Relaxed structures: Au3In with Cu on 9 of 18 Au sites

The cell and atoms relaxed within their starting symmetry. The learned potential PET-MAD chose the sites of any additives.

The crystal (Au9Cu9In6), relaxed in r2SCAN:
24
Lattice="6.8385 -0.1512 0.0465 2.9843 6.5873 -0.0552 0.6115 1.3034 8.5668" pbc="T T T"
Au 4.272 4.61 0.265
Cu 2.297 2.809 0.552
In 6.25 2.671 1.081
Au 4.115 0.906 1.381
Au 1.166 0.601 1.545
In 8.847 5.212 1.843
Cu 5.972 5.174 2.309
Cu 3.927 3.343 2.608
Au 8.146 2.811 3.194
Cu 6.033 1.005 3.485
In 3.194 1 4.04
Au 4.034 5.722 4.05
Au 7.916 5.412 4.521
In 5.758 3.464 4.611
Cu 2.963 3.469 5.158
Cu 0.766 1.601 5.421
Cu 5.104 1.135 6.002
Cu 5.913 5.852 6.222
In 3.067 5.855 6.689
Au 7.744 3.775 6.918
Au 4.801 3.519 7.25
In 2.652 1.744 7.404
Cu 6.664 1.607 7.996
Au 7.642 6.403 8.264
